Relaxed structures from a DFT study of Ge on Ga's site next to a vacancy of N in GaN (P63mc)

They can include metastable forms and reference structures, such as a clean host or a free molecule. Learned potentials proposed many of the starting structures, and made any amorphous part.

A periodic cell (Ga149GeN149, charge +2), relaxed in HSE06:
299
Lattice="15.9242 0 0 -7.9621 13.7908 0 0 0 15.534" pbc="T T T"
Ga 9.531 1.846 0.003
Ga 3.181 1.856 0.009
Ga -1.597 4.606 0.012
Ga 1.605 4.586 0.009
Ga 4.781 4.599 -0.001
Ga 7.956 4.599 -0.001
Ga 11.125 4.62 0.004
Ga 6.368 7.349 -0.001
Ga -3.182 7.358 -0.001
Ga 0.001 7.357 0.001
Ga -4.773 10.114 -0.001
Ga -1.592 10.114 -0.002
Ga 1.588 10.112 0
Ga 4.771 10.09 0.003
Ga 7.971 10.083 0.004
Ga -6.365 12.864 0.012
Ga -3.183 12.871 0.001
Ga -0.004 12.868 0
Ga 3.176 12.866 0.015
Ga 12.619 1.928 0.063
Ga 6.387 12.723 0.063
N -0.01 1.833 1.879
N 3.179 1.839 1.95
N 6.367 1.839 1.948
N 9.558 1.838 1.95
N 1.59 4.592 1.95
N 4.775 4.596 1.949
N 7.962 4.596 1.949
N -3.185 7.354 1.949
N 0 7.354 1.95
N 3.183 7.353 1.948
N 6.368 7.356 1.949
N 9.554 7.355 1.949
N -4.779 10.114 1.949
N -1.593 10.113 1.95
N 4.778 10.117 1.95
N -3.186 12.872 1.95
N 12.743 1.839 1.958
N -1.594 4.595 1.951
N 11.148 4.595 1.95
N 1.592 10.113 1.95
N 7.961 10.116 1.95
N -6.372 12.872 1.951
N 0 12.872 1.95
N 3.185 12.872 1.957
N 6.371 12.875 1.958
Ga 1.606 0.913 2.584
Ga 4.78 0.917 2.59
Ga 7.956 0.917 2.59
Ga 11.128 0.909 2.608
Ga 14.328 0.917 2.602
Ga 0.001 3.693 2.584
Ga 3.189 3.68 2.594
Ga 6.369 3.678 2.589
Ga 9.55 3.68 2.593
Ga 12.737 3.699 2.609
Ga -1.592 6.446 2.592
Ga 1.592 6.44 2.59
Ga 4.777 6.435 2.589
Ga 7.961 6.435 2.589
Ga 11.146 6.441 2.591
Ga -3.184 9.195 2.588
Ga -0.002 9.195 2.589
Ga 3.18 9.19 2.59
Ga 6.369 9.189 2.593
Ga 9.558 9.19 2.591
Ga -4.769 11.947 2.592
Ga 1.583 11.947 2.594
Ga 4.759 11.941 2.608
Ga 7.98 11.939 2.609
Ga -1.593 11.95 2.589
N 1.583 0.923 4.528
N 4.774 0.919 4.538
N 7.962 0.92 4.54
N 11.148 0.92 4.547
N 14.334 0.921 4.535
N -0.002 3.668 4.528
N 3.184 3.677 4.54
N 6.368 3.677 4.539
N 9.554 3.677 4.541
N 12.739 3.676 4.547
N -1.593 6.434 4.54
N 1.591 6.433 4.538
N 4.776 6.435 4.539
N 7.961 6.436 4.539
N 11.147 6.435 4.54
N -3.186 9.194 4.539
N 0 9.193 4.54
N 3.185 9.194 4.54
N 6.369 9.194 4.541
N 9.554 9.194 4.54
N -4.779 11.953 4.54
N -1.593 11.952 4.54
N 1.592 11.952 4.542
N 4.778 11.954 4.547
N 7.96 11.953 4.547
Ga 0.001 1.84 5.186
Ga 3.186 1.84 5.174
Ga 6.368 1.84 5.177
Ga 9.548 1.841 5.182
Ga 12.737 1.84 5.186
Ga -1.591 4.6 5.178
Ga 1.594 4.597 5.174
Ga 4.778 4.598 5.178
Ga 7.959 4.598 5.178
Ga 11.141 4.601 5.182
Ga -3.186 7.357 5.178
Ga 0 7.357 5.178
Ga 3.184 7.354 5.177
Ga 6.369 7.353 5.178
Ga 9.553 7.354 5.178
Ga -4.777 10.112 5.178
Ga -1.593 10.113 5.177
Ga 1.591 10.111 5.179
Ga 4.776 10.107 5.182
Ga 7.962 10.107 5.182
Ga -6.367 12.871 5.178
Ga -3.184 12.871 5.178
Ga -0.003 12.871 5.179
Ga 3.179 12.868 5.185
Ga 6.369 12.869 5.186
N -0.001 1.838 7.136
N 3.183 1.839 7.126
N 6.368 1.839 7.129
N 9.553 1.839 7.132
N 12.74 1.838 7.138
N -1.592 4.597 7.128
N 1.591 4.596 7.126
N 4.776 4.596 7.13
N 7.961 4.597 7.129
N 11.146 4.597 7.132
N -3.185 7.355 7.13
N 0 7.355 7.13
N 3.184 7.354 7.129
N 6.369 7.355 7.129
N 9.554 7.355 7.129
N -4.778 10.113 7.13
N -1.593 10.113 7.129
N 1.592 10.113 7.13
N 4.777 10.112 7.132
N 7.961 10.113 7.132
N -6.37 12.872 7.128
N -3.186 12.872 7.13
N -0.001 12.872 7.13
N 3.184 12.871 7.135
N 6.369 12.873 7.138
Ga 1.599 0.917 7.759
Ga 4.778 0.919 7.763
Ga 7.959 0.919 7.765
Ga 11.14 0.918 7.763
Ga 14.331 0.919 7.766
Ga 0.001 3.685 7.759
Ga 3.185 3.678 7.763
Ga 6.369 3.677 7.764
Ga 9.551 3.679 7.766
Ga 12.738 3.684 7.761
Ga -1.593 6.44 7.764
Ga 1.592 6.437 7.763
Ga 4.776 6.435 7.764
Ga 7.961 6.435 7.764
Ga 11.146 6.439 7.764
Ga -3.184 9.194 7.764
Ga -0.001 9.194 7.764
Ga 3.182 9.192 7.765
Ga 6.369 9.191 7.766
Ga 9.556 9.192 7.764
Ga 1.588 11.95 7.765
Ga 4.773 11.947 7.763
Ga 7.967 11.948 7.761
Ga -4.774 11.95 7.764
Ga -1.593 11.951 7.764
N 1.598 0.917 9.718
N 4.776 0.92 9.719
N 7.961 0.919 9.72
N 11.143 0.919 9.723
N 14.332 0.92 9.74
N 0 3.684 9.718
N 3.182 3.677 9.721
N 6.369 3.677 9.719
N 9.554 3.677 9.721
N 12.739 3.683 9.722
N -1.593 6.436 9.719
N 1.592 6.435 9.719
N 4.776 6.435 9.719
N 7.961 6.436 9.718
N 11.147 6.437 9.719
N -3.185 9.194 9.718
N 0 9.194 9.718
N 3.184 9.193 9.72
N 6.369 9.194 9.721
N 9.555 9.194 9.719
N 4.775 11.949 9.723
N 7.966 11.95 9.722
N -4.777 11.952 9.719
N -1.593 11.952 9.718
N 1.592 11.952 9.72
Ga 12.722 1.85 10.321
Ga 0.02 1.851 10.309
Ga -1.592 4.605 10.349
Ga 11.14 4.603 10.349
Ga 9.553 7.354 10.35
Ga 7.964 10.104 10.349
Ga -6.363 12.868 10.349
Ga 3.178 12.868 10.35
Ga 6.37 12.851 10.321
Ga 3.192 1.84 10.352
Ga 6.368 1.84 10.351
Ga 9.546 1.841 10.352
Ga 1.597 4.602 10.352
Ga 4.778 4.598 10.35
Ga 7.959 4.598 10.351
Ga -3.186 7.358 10.351
Ga 0.001 7.358 10.351
Ga 3.185 7.354 10.351
Ga 6.369 7.352 10.351
Ga -4.775 10.112 10.351
Ga -1.592 10.114 10.351
Ga 1.59 10.112 10.352
Ga 4.775 10.105 10.352
Ga -3.182 12.871 10.351
Ga -0.003 12.871 10.352
N 0.013 1.846 12.299
N 3.178 1.837 12.315
N 6.367 1.839 12.308
N 9.557 1.838 12.311
N 12.737 1.844 12.321
N -1.589 4.594 12.314
N 1.587 4.592 12.315
N 4.775 4.596 12.306
N 7.961 4.596 12.307
N 11.147 4.596 12.308
N -3.184 7.354 12.307
N 0 7.355 12.307
N 3.183 7.353 12.308
N 6.368 7.355 12.307
N 9.553 7.355 12.306
N -4.778 10.115 12.307
N -1.592 10.114 12.306
N 1.593 10.114 12.307
N 4.778 10.116 12.311
N 7.961 10.114 12.308
N -6.37 12.876 12.314
N -3.185 12.872 12.307
N 0.001 12.872 12.307
N 3.187 12.873 12.31
N 6.373 12.868 12.321
Ga 14.342 0.925 12.699
Ga 1.6 0.915 12.932
Ga 4.779 0.917 12.94
Ga 7.957 0.918 12.938
Ga 11.134 0.912 12.934
Ga 0 3.687 12.932
Ga 3.189 3.68 12.94
Ga 6.368 3.678 12.94
Ga 9.55 3.68 12.939
Ga 12.736 3.698 12.932
Ga -1.591 6.445 12.938
Ga 1.591 6.439 12.94
Ga 4.777 6.435 12.94
Ga 7.961 6.435 12.94
Ga 11.146 6.441 12.936
Ga -3.183 9.195 12.939
Ga -0.001 9.195 12.94
Ga 3.18 9.191 12.938
Ga 6.369 9.189 12.939
Ga 9.558 9.19 12.936
Ga -4.769 11.949 12.938
Ga 1.586 11.949 12.94
Ga 4.764 11.945 12.934
Ga 7.978 11.94 12.932
Ga -1.592 11.951 12.94
N 1.514 0.95 14.917
N 4.754 0.92 14.896
N 7.96 0.917 14.894
N 11.172 0.916 14.895
N -0.013 3.595 14.917
N 3.181 3.675 14.894
N 6.367 3.675 14.894
N 9.557 3.676 14.896
N 12.745 3.682 14.891
N -1.587 6.422 14.895
N 1.581 6.416 14.896
N 4.774 6.435 14.894
N 7.962 6.436 14.895
N 11.15 6.439 14.892
N -3.184 9.195 14.894
N 0 9.192 14.894
N 3.182 9.194 14.894
N 6.369 9.197 14.896
N 9.559 9.195 14.892
N -4.786 11.964 14.895
N -1.594 11.953 14.894
N 1.599 11.956 14.896
N 4.787 11.976 14.895
N 7.968 11.955 14.891
Ge -0.107 1.777 15.5
Ga 6.36 1.84 15.532
Ga 3.181 7.347 15.532
Ga 9.553 7.354 15.532

A periodic cell (Ga149GeN149, charge +1, net moment 1 μB), relaxed in HSE06:
299
Lattice="15.9242 0 0 -7.9621 13.7908 0 0 0 15.534" pbc="T T T"
Ge -0.001 1.839 0.018
Ga -1.593 10.113 -0.001
Ga 1.592 10.113 -0.002
Ga -0.001 12.871 -0.001
N 12.784 1.837 1.95
N -1.569 4.559 1.95
N 1.568 4.559 1.95
N -6.391 12.911 1.95
N 6.39 12.911 1.95
N 3.139 1.837 1.95
N 6.358 1.838 1.951
N 9.565 1.838 1.951
N 4.769 4.592 1.951
N 7.962 4.595 1.951
N 11.155 4.592 1.951
N -3.179 7.346 1.951
N -0.001 7.348 1.951
N 3.178 7.346 1.951
N 6.368 7.356 1.951
N 9.555 7.356 1.951
N -4.783 10.123 1.951
N -1.594 10.113 1.951
N 1.592 10.113 1.951
N 4.781 10.123 1.951
N 7.962 10.122 1.951
N -3.191 12.875 1.951
N -0.001 12.872 1.951
N 3.19 12.875 1.951
Ga 1.57 0.932 2.644
Ga 4.767 0.917 2.59
Ga 7.962 0.919 2.586
Ga 11.156 0.917 2.59
Ga 14.353 0.931 2.644
Ga 0 3.653 2.644
Ga 3.183 3.676 2.595
Ga 6.368 3.678 2.588
Ga 9.555 3.678 2.588
Ga 12.74 3.676 2.595
Ga -1.586 6.428 2.59
Ga 1.585 6.428 2.59
Ga 4.777 6.434 2.588
Ga 7.962 6.435 2.588
Ga 11.146 6.434 2.588
Ga -3.185 9.194 2.586
Ga -0.001 9.193 2.588
Ga 3.184 9.194 2.586
Ga 6.37 9.194 2.588
Ga 9.553 9.194 2.588
Ga -4.781 11.961 2.59
Ga -1.593 11.952 2.588
Ga 1.592 11.952 2.588
Ga 4.779 11.961 2.59
Ga 7.962 11.953 2.595
N 4.773 0.921 4.539
N 7.962 0.919 4.537
N 11.15 0.921 4.539
N 3.184 3.677 4.543
N 6.369 3.677 4.539
N 9.554 3.677 4.539
N 12.739 3.677 4.543
N -1.593 6.431 4.539
N 1.592 6.431 4.539
N 4.776 6.435 4.539
N 7.961 6.435 4.54
N 11.146 6.435 4.539
N -3.186 9.193 4.537
N -0.001 9.192 4.539
N 3.184 9.193 4.537
N 6.369 9.194 4.539
N 9.554 9.194 4.539
N -4.782 11.954 4.539
N -1.595 11.953 4.54
N 1.593 11.953 4.539
N 4.78 11.954 4.539
N 7.961 11.952 4.543
N 1.592 0.919 4.577
N 14.331 0.919 4.577
N -0.001 3.677 4.577
Ga -0.001 1.838 5.209
Ga 3.195 1.845 5.193
Ga 6.371 1.839 5.176
Ga 9.552 1.839 5.176
Ga 12.728 1.845 5.193
Ga -1.604 4.603 5.193
Ga 1.603 4.603 5.193
Ga 4.781 4.599 5.179
Ga 7.961 4.597 5.177
Ga 11.142 4.599 5.179
Ga -3.187 7.356 5.176
Ga -0.001 7.355 5.178
Ga 3.186 7.356 5.176
Ga 6.37 7.354 5.177
Ga 9.553 7.354 5.177
Ga -4.777 10.111 5.176
Ga -1.593 10.113 5.176
Ga 1.592 10.113 5.176
Ga 4.776 10.111 5.176
Ga 7.961 10.108 5.179
Ga -6.37 12.859 5.193
Ga -3.185 12.871 5.178
Ga -0.001 12.871 5.176
Ga 3.184 12.871 5.178
Ga 6.369 12.859 5.193
N 3.187 1.84 7.139
N 6.369 1.838 7.128
N 9.554 1.838 7.128
N 12.736 1.84 7.138
N -1.596 4.599 7.138
N 1.595 4.599 7.138
N 4.778 4.597 7.13
N 7.961 4.597 7.129
N 11.145 4.597 7.13
N -3.186 7.355 7.128
N -0.001 7.355 7.129
N 3.184 7.355 7.128
N 6.369 7.355 7.129
N 9.554 7.355 7.129
N -4.778 10.113 7.128
N -1.593 10.113 7.129
N 1.592 10.113 7.129
N 4.776 10.113 7.128
N 7.961 10.112 7.13
N -6.37 12.868 7.139
N -3.186 12.871 7.129
N -0.001 12.871 7.129
N 3.184 12.871 7.129
N 6.369 12.868 7.138
N -0.001 1.839 7.15
Ga 1.597 0.916 7.77
Ga 4.782 0.917 7.769
Ga 7.961 0.919 7.766
Ga 11.141 0.917 7.769
Ga 14.326 0.916 7.77
Ga -0.001 3.683 7.77
Ga 3.189 3.68 7.771
Ga 6.371 3.677 7.766
Ga 9.552 3.677 7.766
Ga 12.734 3.68 7.771
Ga -1.594 6.441 7.769
Ga 1.593 6.441 7.769
Ga 4.777 6.437 7.766
Ga 7.961 6.435 7.766
Ga 11.146 6.437 7.766
Ga -3.185 9.194 7.766
Ga -0.001 9.195 7.765
Ga 3.184 9.194 7.766
Ga 6.368 9.192 7.766
Ga 9.555 9.192 7.766
Ga -4.774 11.948 7.769
Ga 4.773 11.948 7.769
Ga 7.961 11.946 7.771
Ga -1.592 11.951 7.765
Ga 1.591 11.951 7.765
N 1.596 0.917 9.72
N 4.78 0.918 9.721
N 7.961 0.919 9.719
N 11.143 0.918 9.72
N 14.326 0.917 9.72
N -0.001 3.683 9.72
N 3.187 3.679 9.721
N 6.369 3.677 9.719
N 9.553 3.677 9.719
N 12.736 3.679 9.721
N -1.593 6.439 9.721
N 1.592 6.439 9.721
N 4.776 6.436 9.719
N 7.961 6.436 9.719
N 11.147 6.436 9.719
N -3.185 9.194 9.719
N -0.001 9.194 9.719
N 3.184 9.194 9.719
N 6.368 9.194 9.719
N 9.555 9.194 9.719
N -4.775 11.95 9.721
N 4.774 11.95 9.72
N 7.961 11.949 9.721
N -1.593 11.952 9.719
N 1.591 11.952 9.719
Ga -0.001 1.839 10.328
Ga 3.19 1.84 10.348
Ga 12.733 1.84 10.348
Ga -1.597 4.601 10.348
Ga 1.596 4.601 10.348
Ga -6.368 12.866 10.348
Ga 6.367 12.866 10.348
Ga 6.371 1.839 10.356
Ga 9.552 1.839 10.355
Ga 4.78 4.599 10.355
Ga 7.961 4.597 10.354
Ga 11.143 4.599 10.355
Ga -3.187 7.357 10.356
Ga -0.001 7.357 10.355
Ga 3.185 7.356 10.356
Ga 6.369 7.355 10.354
Ga 9.553 7.355 10.354
Ga -4.777 10.111 10.356
Ga -1.593 10.113 10.354
Ga 1.592 10.113 10.354
Ga 4.776 10.111 10.355
Ga 7.961 10.109 10.355
Ga -3.183 12.87 10.355
Ga -0.001 12.871 10.354
Ga 3.182 12.87 10.355
N -0.001 1.839 12.28
N 3.186 1.841 12.305
N 6.368 1.838 12.311
N 9.555 1.838 12.311
N 12.737 1.841 12.304
N -1.596 4.597 12.304
N 1.594 4.597 12.304
N 4.777 4.597 12.309
N 7.961 4.597 12.308
N 11.145 4.597 12.309
N -3.185 7.355 12.311
N -0.001 7.354 12.31
N 3.183 7.354 12.311
N 6.369 7.355 12.308
N 9.554 7.355 12.308
N -4.778 10.114 12.311
N -1.593 10.113 12.309
N 1.592 10.113 12.309
N 4.777 10.114 12.311
N 7.961 10.112 12.309
N -6.371 12.869 12.305
N -3.186 12.872 12.31
N -0.001 12.871 12.309
N 3.185 12.872 12.31
N 6.37 12.869 12.304
Ga 1.589 0.921 12.895
Ga 4.777 0.919 12.941
Ga 7.961 0.919 12.944
Ga 11.146 0.919 12.941
Ga 14.334 0.921 12.894
Ga -0.001 3.674 12.894
Ga 3.187 3.679 12.937
Ga 6.37 3.678 12.943
Ga 9.553 3.678 12.943
Ga 12.735 3.679 12.937
Ga -1.593 6.436 12.941
Ga 1.591 6.436 12.941
Ga 4.778 6.436 12.943
Ga 7.961 6.435 12.943
Ga 11.145 6.436 12.943
Ga -3.185 9.194 12.944
Ga -0.001 9.195 12.943
Ga 3.184 9.194 12.944
Ga 6.369 9.192 12.943
Ga 9.554 9.192 12.943
Ga 7.961 11.948 12.937
Ga -4.777 11.952 12.941
Ga -1.592 11.951 12.943
Ga 1.591 11.951 12.943
Ga 4.776 11.952 12.941
N 1.552 0.942 14.864
N 4.761 0.922 14.9
N 7.961 0.92 14.899
N 11.162 0.922 14.9
N 14.371 0.942 14.864
N -0.001 3.631 14.864
N 3.181 3.676 14.895
N 6.367 3.677 14.897
N 9.556 3.677 14.897
N 12.742 3.676 14.895
N -1.587 6.421 14.9
N 1.586 6.421 14.9
N 4.775 6.434 14.897
N 7.961 6.435 14.897
N 11.148 6.434 14.897
N -3.186 9.193 14.899
N -0.001 9.191 14.898
N 3.185 9.193 14.899
N 6.369 9.195 14.897
N 9.554 9.195 14.897
N -4.788 11.964 14.9
N -1.596 11.953 14.898
N 1.594 11.953 14.898
N 4.787 11.964 14.899
N 7.961 11.955 14.895
Ga 3.177 1.845 15.528
Ga 6.366 1.839 15.531
Ga 9.557 1.839 15.531
Ga 12.746 1.845 15.528
Ga -1.595 4.587 15.528
Ga 1.594 4.587 15.528
Ga 4.779 4.598 15.531
Ga 7.962 4.597 15.531
Ga 11.144 4.598 15.531
Ga -3.185 7.352 15.531
Ga -0.001 7.354 15.532
Ga 3.183 7.352 15.531
Ga 6.369 7.355 15.531
Ga 9.554 7.355 15.531
Ga -4.78 10.115 15.531
Ga 4.779 10.115 15.531
Ga 7.961 10.111 15.531
Ga -6.38 12.874 15.528
Ga -3.186 12.872 15.532
Ga 3.185 12.872 15.532
Ga 6.378 12.874 15.528

A periodic cell (Ga149GeN149), relaxed in HSE06:
299
Lattice="15.9242 0 0 -7.9621 13.7908 0 0 0 15.534" pbc="T T T"
Ge -0.002 1.839 0.041
Ga 6.361 1.839 -0.001
Ga 9.562 1.839 -0.001
Ga -3.182 7.348 -0.001
Ga 3.18 7.348 -0.001
Ga 9.554 7.355 -0.002
Ga -4.782 10.12 -0.001
Ga -1.594 10.113 0
Ga 1.592 10.113 -0.001
Ga 4.78 10.12 -0.001
Ga -0.001 12.872 0
N 3.109 1.83 1.953
N 6.351 1.836 1.954
N 9.572 1.836 1.954
N 12.814 1.83 1.953
N -1.548 4.535 1.953
N 1.547 4.536 1.953
N 4.764 4.589 1.952
N 7.961 4.594 1.952
N 11.159 4.589 1.952
N -3.174 7.341 1.954
N -0.001 7.344 1.951
N 3.172 7.341 1.953
N 6.367 7.356 1.952
N 9.556 7.356 1.952
N -4.784 10.13 1.954
N -1.593 10.113 1.952
N 1.592 10.113 1.952
N 4.783 10.13 1.953
N 7.961 10.128 1.952
N -6.401 12.941 1.953
N -3.195 12.877 1.951
N -0.001 12.872 1.952
N 3.193 12.877 1.951
N 6.399 12.94 1.953
Ga 4.741 0.922 2.586
Ga 7.961 0.92 2.584
Ga 11.182 0.922 2.586
Ga 3.168 3.668 2.589
Ga 6.364 3.676 2.586
Ga 9.559 3.676 2.586
Ga 12.755 3.668 2.589
Ga -1.577 6.403 2.586
Ga 1.576 6.403 2.586
Ga 4.773 6.432 2.586
Ga 7.961 6.436 2.587
Ga 11.15 6.432 2.586
Ga -3.187 9.193 2.584
Ga -0.001 9.188 2.586
Ga 3.185 9.193 2.584
Ga 6.371 9.199 2.586
Ga 9.552 9.199 2.586
Ga -4.798 11.982 2.586
Ga -1.598 11.955 2.586
Ga 1.596 11.955 2.586
Ga 4.797 11.981 2.586
Ga 7.962 11.97 2.589
Ga 1.474 0.987 2.672
Ga 14.449 0.987 2.671
Ga 0 3.542 2.671
N 4.773 0.922 4.538
N 7.961 0.92 4.536
N 11.149 0.922 4.538
N 3.184 3.677 4.544
N 6.369 3.678 4.539
N 9.553 3.678 4.539
N 12.739 3.677 4.544
N -1.594 6.431 4.538
N 1.593 6.431 4.538
N 4.777 6.436 4.539
N 7.961 6.436 4.539
N 11.146 6.436 4.539
N -3.186 9.194 4.536
N -0.001 9.192 4.539
N 3.184 9.194 4.536
N 6.369 9.193 4.539
N 9.553 9.193 4.539
N -4.782 11.953 4.538
N -1.595 11.953 4.539
N 1.593 11.953 4.539
N 4.781 11.953 4.538
N 7.961 11.952 4.544
N 1.602 0.913 4.622
N 14.321 0.914 4.621
N -0.001 3.689 4.621
Ga -0.001 1.839 5.223
Ga 3.194 1.843 5.198
Ga 6.369 1.838 5.172
Ga 9.553 1.838 5.171
Ga 12.729 1.843 5.198
Ga -1.602 4.603 5.198
Ga 1.6 4.603 5.198
Ga 4.778 4.598 5.175
Ga 7.961 4.597 5.175
Ga 11.145 4.598 5.175
Ga -3.186 7.355 5.171
Ga -0.001 7.352 5.174
Ga 3.184 7.355 5.171
Ga 6.369 7.355 5.175
Ga 9.554 7.355 5.175
Ga -4.778 10.113 5.172
Ga -1.593 10.113 5.174
Ga 1.592 10.113 5.174
Ga 4.776 10.113 5.171
Ga 7.961 10.111 5.175
Ga -6.37 12.861 5.198
Ga -3.188 12.873 5.174
Ga -0.001 12.872 5.174
Ga 3.187 12.873 5.174
Ga 6.368 12.861 5.198
N 3.194 1.843 7.146
N 6.371 1.839 7.126
N 9.552 1.839 7.126
N 12.729 1.843 7.145
N -1.602 4.603 7.146
N 1.6 4.603 7.146
N 4.781 4.599 7.128
N 7.961 4.597 7.129
N 11.142 4.599 7.128
N -3.187 7.357 7.126
N -0.001 7.356 7.127
N 3.185 7.357 7.126
N 6.369 7.355 7.129
N 9.553 7.355 7.129
N -4.777 10.111 7.126
N -1.593 10.113 7.128
N 1.592 10.113 7.128
N 4.776 10.111 7.126
N 7.961 10.108 7.128
N -6.369 12.861 7.146
N -3.185 12.871 7.127
N -0.001 12.871 7.128
N 3.183 12.871 7.127
N 6.368 12.861 7.146
N -0.001 1.839 7.167
Ga 1.599 0.915 7.766
Ga 4.784 0.917 7.768
Ga 7.961 0.919 7.764
Ga 11.139 0.917 7.768
Ga 14.324 0.915 7.766
Ga -0.001 3.686 7.766
Ga 3.192 3.682 7.77
Ga 6.37 3.677 7.765
Ga 9.552 3.677 7.765
Ga 12.731 3.682 7.77
Ga -1.595 6.443 7.768
Ga 1.593 6.443 7.768
Ga 4.777 6.437 7.765
Ga 7.961 6.436 7.765
Ga 11.146 6.437 7.765
Ga -3.186 9.194 7.764
Ga -0.001 9.195 7.764
Ga 3.184 9.194 7.764
Ga 6.368 9.193 7.765
Ga 9.555 9.193 7.765
Ga -4.773 11.947 7.768
Ga 4.771 11.947 7.768
Ga 7.961 11.943 7.77
Ga -1.593 11.951 7.765
Ga 1.591 11.951 7.764
N 1.6 0.914 9.714
N 4.784 0.916 9.718
N 7.961 0.919 9.719
N 11.138 0.916 9.718
N 14.322 0.914 9.714
N -0.001 3.688 9.714
N 3.191 3.681 9.717
N 6.37 3.677 9.719
N 9.553 3.677 9.719
N 12.732 3.681 9.716
N -1.594 6.444 9.718
N 1.592 6.444 9.718
N 4.776 6.437 9.719
N 7.961 6.436 9.719
N 11.146 6.437 9.719
N -3.185 9.194 9.719
N -0.001 9.195 9.719
N 3.184 9.194 9.719
N 6.368 9.193 9.719
N 9.555 9.193 9.719
N -4.771 11.947 9.718
N 4.769 11.947 9.718
N 7.961 11.944 9.717
N -1.592 11.951 9.719
N 1.59 11.951 9.719
Ga -0.001 1.839 10.316
Ga 3.192 1.841 10.34
Ga 12.73 1.841 10.34
Ga -1.599 4.603 10.34
Ga 1.598 4.603 10.34
Ga -6.369 12.863 10.34
Ga 6.367 12.863 10.34
Ga 6.371 1.838 10.357
Ga 9.552 1.838 10.357
Ga 4.78 4.599 10.356
Ga 7.961 4.597 10.355
Ga 11.143 4.599 10.356
Ga -3.186 7.357 10.357
Ga -0.001 7.357 10.357
Ga 3.185 7.357 10.357
Ga 6.369 7.355 10.355
Ga 9.554 7.355 10.355
Ga -4.777 10.112 10.357
Ga -1.593 10.113 10.355
Ga 1.592 10.113 10.355
Ga 4.775 10.112 10.357
Ga 7.961 10.109 10.356
Ga -3.184 12.87 10.357
Ga -0.001 12.871 10.355
Ga 3.182 12.87 10.357
N -0.001 1.839 12.254
N 3.193 1.845 12.287
N 6.369 1.838 12.312
N 9.553 1.838 12.312
N 12.729 1.845 12.287
N -1.603 4.602 12.287
N 1.602 4.602 12.287
N 4.779 4.598 12.309
N 7.961 4.597 12.309
N 11.144 4.598 12.309
N -3.185 7.356 12.312
N -0.001 7.354 12.311
N 3.183 7.355 12.312
N 6.369 7.355 12.309
N 9.554 7.355 12.309
N -4.777 10.113 12.312
N -1.593 10.113 12.31
N 1.592 10.113 12.31
N 4.776 10.113 12.312
N 7.961 10.11 12.309
N -6.371 12.86 12.287
N -3.187 12.872 12.311
N -0.001 12.871 12.31
N 3.185 12.872 12.311
N 6.37 12.86 12.287
Ga 1.591 0.92 12.877
Ga 4.771 0.922 12.944
Ga 7.961 0.92 12.947
Ga 11.151 0.922 12.943
Ga 14.331 0.919 12.876
Ga -0.001 3.677 12.876
Ga 3.183 3.677 12.935
Ga 6.369 3.678 12.945
Ga 9.554 3.678 12.945
Ga 12.739 3.677 12.935
Ga -1.593 6.43 12.943
Ga 1.591 6.43 12.943
Ga 4.777 6.436 12.945
Ga 7.961 6.436 12.944
Ga 11.146 6.436 12.945
Ga -3.186 9.194 12.947
Ga -0.001 9.193 12.945
Ga 3.184 9.194 12.947
Ga 6.369 9.194 12.945
Ga 9.554 9.194 12.945
Ga -4.783 11.955 12.944
Ga -1.594 11.952 12.945
Ga 1.592 11.952 12.945
Ga 4.781 11.955 12.943
Ga 7.961 11.953 12.935
N 1.576 0.929 14.806
N 14.346 0.928 14.804
N -0.001 3.66 14.805
N 4.761 0.925 14.901
N 7.961 0.922 14.902
N 11.161 0.925 14.901
N 3.178 3.674 14.892
N 6.367 3.678 14.899
N 9.556 3.678 14.899
N 12.744 3.674 14.892
N -1.59 6.42 14.901
N 1.588 6.42 14.901
N 4.775 6.434 14.899
N 7.961 6.436 14.898
N 11.147 6.434 14.899
N -3.188 9.193 14.902
N -0.001 9.19 14.899
N 3.186 9.193 14.902
N 6.37 9.196 14.899
N 9.552 9.196 14.899
N -4.791 11.963 14.901
N -1.597 11.954 14.899
N 1.595 11.954 14.899
N 4.789 11.963 14.901
N 7.961 11.959 14.892
Ga 3.152 1.835 15.524
Ga 12.77 1.835 15.524
Ga -1.574 4.571 15.524
Ga 1.573 4.571 15.523
Ga 4.77 4.593 15.531
Ga 7.961 4.596 15.532
Ga 11.153 4.593 15.531
Ga -0.001 7.348 15.531
Ga 6.368 7.355 15.532
Ga 7.961 10.121 15.531
Ga -6.384 12.901 15.524
Ga -3.192 12.875 15.532
Ga 3.19 12.875 15.531
Ga 6.382 12.901 15.523
